Relaxed surfaces of CdIn2Te4 (I-42m)

Miller indices refer to the conventional cell with roughly a = 6.2 Å, c = 12.5 Å. A slab's termination, or an adsorbate's site, needn't be the most stable one. Unless it was free, the lattice is the bulk crystal's, which may come from another functional.

A (102) slab (4 Cd, 8 In and 16 Te atoms), relaxed in r2SCAN+rVV10 with the first 14 atoms held:
28
Lattice="6.2341 0 0 0 17.7626 0 0 0 21.4887" pbc="T T F"
Te 1.389 8.928 9.41
In 3.117 2.253 9.634
Cd 3.117 6.693 9.634
In 3.117 11.134 9.634
Te 1.728 13.578 9.617
Te 1.728 17.571 9.652
Te 1.389 4.459 9.858
Te 4.506 15.621 11.63
Te 4.845 2.509 11.837
In 0 0.065 11.854
Te 4.845 6.502 11.872
In 0 8.946 11.854
Cd 0 13.387 11.854
Te 4.506 11.152 12.079
Te 4.668 15.507 6.698
Te 4.46 2.205 7.158
Te 4.53 6.839 7.183
Te 4.614 10.999 7.315
In 5.724 4.602 7.867
In 5.791 13.358 7.89
Cd 5.849 17.611 7.865
Cd 2.732 2.469 13.623
In 2.674 6.722 13.599
In 2.607 15.478 13.621
Te 1.497 9.081 14.173
Te 1.343 0.112 14.331
Te 1.413 13.241 14.305
Te 1.551 4.573 14.791

A (102) slab with O added as an adsorbate (4 Cd, 8 In, 1 O and 16 Te atoms), relaxed in r2SCAN+rVV10 with the first 14 atoms held:
29
Lattice="6.2341 0 0 0 17.7626 0 0 0 21.4887" pbc="T T F"
Te 4.668 15.507 5.448
Te 4.46 2.205 5.908
Te 4.53 6.839 5.933
Te 4.614 10.999 6.065
In 5.724 4.602 6.617
In 5.791 13.358 6.64
Cd 5.849 17.611 6.615
Te 1.389 8.928 8.16
In 3.117 2.253 8.384
Cd 3.117 6.693 8.384
In 3.117 11.134 8.384
Te 1.728 13.578 8.367
Te 1.728 17.571 8.402
Te 1.389 4.459 8.608
Te 4.517 15.779 10.257
In 6.002 0.365 10.455
Te 4.776 2.844 10.541
In 6.207 8.987 10.583
Te 4.786 6.498 10.673
Cd 0.377 12.821 10.82
Te 4.432 11.113 10.89
O 6.073 15.014 11.219
In 1.844 15.534 12.043
Cd 2.652 2.546 12.311
In 2.602 6.76 12.373
Te 1.074 0.282 12.94
Te 1.423 9.121 12.944
Te 2.126 13.075 12.995
Te 1.443 4.612 13.536

A (102) slab with O added as an adsorbate (4 Cd, 8 In, 1 O and 16 Te atoms), relaxed in r2SCAN+rVV10 with the first 14 atoms held:
29
Lattice="6.2341 0 0 0 17.7626 0 0 0 21.4887" pbc="T T F"
Te 4.668 15.507 5.448
Te 4.46 2.205 5.908
Te 4.53 6.839 5.933
Te 4.614 10.999 6.065
In 5.724 4.602 6.617
In 5.791 13.358 6.64
Cd 5.849 17.611 6.615
Te 1.389 8.928 8.16
In 3.117 2.253 8.384
Cd 3.117 6.693 8.384
In 3.117 11.134 8.384
Te 1.728 13.578 8.367
Te 1.728 17.571 8.402
Te 1.389 4.459 8.608
Te 4.49 15.635 10
Cd 6.186 13.349 10.527
Te 4.935 2.475 10.553
In 6.199 9.027 10.592
Te 4.816 6.51 10.658
In 0.033 17.711 10.691
Te 4.401 11.192 10.88
Cd 2.781 2.517 12.302
In 2.619 6.789 12.331
In 3.235 15.471 12.534
Te 1.447 9.168 12.924
Te 1.619 0.063 13.038
Te 0.454 14.007 13.244
Te 1.46 4.599 13.388
O 5.156 15.205 13.46

A (102) slab with O added as an adsorbate (4 Cd, 8 In, 1 O and 16 Te atoms), relaxed in r2SCAN+rVV10 with the first 14 atoms held:
29
Lattice="6.2341 0 0 0 17.7626 0 0 0 21.4887" pbc="T T F"
Te 4.668 15.507 5.448
Te 4.46 2.205 5.908
Te 4.53 6.839 5.933
Te 4.614 10.999 6.065
In 5.724 4.602 6.617
In 5.791 13.358 6.64
Cd 5.849 17.611 6.615
Te 1.389 8.928 8.16
In 3.117 2.253 8.384
Cd 3.117 6.693 8.384
In 3.117 11.134 8.384
Te 1.728 13.578 8.367
Te 1.728 17.571 8.402
Te 1.389 4.459 8.608
Te 4.598 15.567 10.171
In 6.194 0.037 10.598
Te 4.853 2.518 10.59
In 6.183 9.007 10.589
Cd 0.049 13.189 10.63
Te 4.809 6.48 10.652
Te 4.401 11.17 10.933
O 1.642 13.825 11.939
Cd 2.678 2.419 12.325
In 2.604 6.726 12.324
In 2.909 15.534 12.353
Te 1.448 9.107 12.913
Te 1.359 0.007 13.029
Te 1.453 4.544 13.43
Te 2.397 13.324 13.796

A (102) slab with S added as an adsorbate (4 Cd, 8 In, 1 S and 16 Te atoms), relaxed in r2SCAN+rVV10 with the first 14 atoms held:
29
Lattice="6.2341 0 0 0 17.7626 0 0 0 21.4887" pbc="T T F"
Te 4.668 15.507 5.448
Te 4.46 2.205 5.908
Te 4.53 6.839 5.933
Te 4.614 10.999 6.065
In 5.724 4.602 6.617
In 5.791 13.358 6.64
Cd 5.849 17.611 6.615
Te 1.389 8.928 8.16
In 3.117 2.253 8.384
Cd 3.117 6.693 8.384
In 3.117 11.134 8.384
Te 1.728 13.578 8.367
Te 1.728 17.571 8.402
Te 1.389 4.459 8.608
Te 4.48 15.641 10.052
Te 4.944 2.482 10.546
Cd 6.145 13.349 10.493
In 6.199 9.025 10.597
Te 4.814 6.507 10.655
In 0.036 17.72 10.689
Te 4.39 11.191 10.892
Cd 2.806 2.473 12.304
In 2.606 6.754 12.323
In 3.213 15.478 12.566
Te 1.449 9.137 12.927
Te 1.589 0.047 13.049
Te 0.844 13.742 13.165
Te 1.475 4.551 13.384
S 5.254 15.071 14.045

A (102) slab with S added as an adsorbate (4 Cd, 8 In, 1 S and 16 Te atoms), relaxed in r2SCAN+rVV10 with the first 14 atoms held:
29
Lattice="6.2341 0 0 0 17.7626 0 0 0 21.4887" pbc="T T F"
Te 4.668 15.507 5.448
Te 4.46 2.205 5.908
Te 4.53 6.839 5.933
Te 4.614 10.999 6.065
In 5.724 4.602 6.617
In 5.791 13.358 6.64
Cd 5.849 17.611 6.615
Te 1.389 8.928 8.16
In 3.117 2.253 8.384
Cd 3.117 6.693 8.384
In 3.117 11.134 8.384
Te 1.728 13.578 8.367
Te 1.728 17.571 8.402
Te 1.389 4.459 8.608
Te 4.676 15.576 10.21
Te 4.9 2.563 10.532
In 6.229 0.095 10.631
Te 4.848 6.418 10.586
In 0.004 8.948 10.621
Cd 0.142 13.164 10.716
Te 4.441 11.118 10.902
In 2.745 15.545 12.17
Cd 2.887 2.52 12.422
S 1.237 4.537 12.426
In 2.769 6.615 12.397
Te 1.476 0.161 13.035
Te 1.414 8.873 13.008
Te 1.552 13.379 13.113
Te 2.813 4.571 14.418

A (102) slab with S added as an adsorbate (4 Cd, 8 In, 1 S and 16 Te atoms), relaxed in r2SCAN+rVV10 with the first 14 atoms held:
29
Lattice="6.2341 0 0 0 17.7626 0 0 0 21.4887" pbc="T T F"
Te 4.668 15.507 5.448
Te 4.46 2.205 5.908
Te 4.53 6.839 5.933
Te 4.614 10.999 6.065
In 5.724 4.602 6.617
In 5.791 13.358 6.64
Cd 5.849 17.611 6.615
Te 1.389 8.928 8.16
In 3.117 2.253 8.384
Cd 3.117 6.693 8.384
In 3.117 11.134 8.384
Te 1.728 13.578 8.367
Te 1.728 17.571 8.402
Te 1.389 4.459 8.608
Te 4.661 15.582 10.193
Te 4.88 2.552 10.542
In 6.225 0.097 10.609
In 6.185 9.076 10.589
Te 4.828 6.52 10.697
Cd 0.146 13.198 10.714
Te 4.397 11.209 10.896
In 2.722 15.46 12.147
In 2.492 6.848 12.166
Cd 3.101 2.22 12.639
Te 1.47 9.231 12.9
Te 1.417 0.025 13.037
Te 1.135 4.595 13.008
Te 1.578 13.273 13.098
S 3.027 3.917 14.389

A (102) slab with S added as an adsorbate (4 Cd, 8 In, 1 S and 16 Te atoms, net moment 1.3 μB), relaxed in r2SCAN+rVV10 with the first 14 atoms held:
29
Lattice="6.2341 0 0 0 17.7626 0 0 0 21.4887" pbc="T T F"
Te 4.668 15.507 5.448
Te 4.46 2.205 5.908
Te 4.53 6.839 5.933
Te 4.614 10.999 6.065
In 5.724 4.602 6.617
In 5.791 13.358 6.64
Cd 5.849 17.611 6.615
Te 1.389 8.928 8.16
In 3.117 2.253 8.384
Cd 3.117 6.693 8.384
In 3.117 11.134 8.384
Te 1.728 13.578 8.367
Te 1.728 17.571 8.402
Te 1.389 4.459 8.608
Te 4.536 15.541 10.081
In 6.095 0.045 10.491
Te 4.853 2.545 10.524
Te 4.847 6.44 10.613
In 6.216 8.979 10.619
Cd 0.142 13.345 10.76
Te 4.483 11.194 10.889
In 2.63 6.434 12.303
In 3.011 15.801 12.448
Cd 3.135 1.975 12.721
Te 1.482 8.826 12.944
Te 1.773 13.448 13.038
Te 0.769 17.726 13.137
Te 1.621 4.165 13.38
S 4.247 17.606 13.686

A (102) slab (4 Cd, 8 In and 16 Te atoms), relaxed in r2SCAN+rVV10 with the first 14 atoms held:
28
Lattice="6.2341 0 0 0 17.7626 0 0 0 21.4887" pbc="T T F"
Te 4.668 15.507 5.448
Te 4.46 2.205 5.908
Te 4.53 6.839 5.933
Te 4.614 10.999 6.065
In 5.724 4.602 6.617
In 5.791 13.358 6.64
Cd 5.849 17.611 6.615
Te 1.389 8.928 8.16
In 3.117 2.253 8.384
Cd 3.117 6.693 8.384
In 3.117 11.134 8.384
Te 1.728 13.578 8.367
Te 1.728 17.571 8.402
Te 1.389 4.459 8.608
Te 4.666 15.553 10.146
In 6.193 0.072 10.608
Te 4.886 2.553 10.559
In 6.197 9.013 10.593
Te 4.812 6.479 10.652
Cd 0.143 13.164 10.712
Te 4.41 11.164 10.899
In 2.738 15.471 12.109
Cd 2.732 2.478 12.307
In 2.602 6.713 12.319
Te 1.46 9.087 12.914
Te 1.456 0.051 12.987
Te 1.583 13.304 13.088
Te 1.491 4.543 13.482
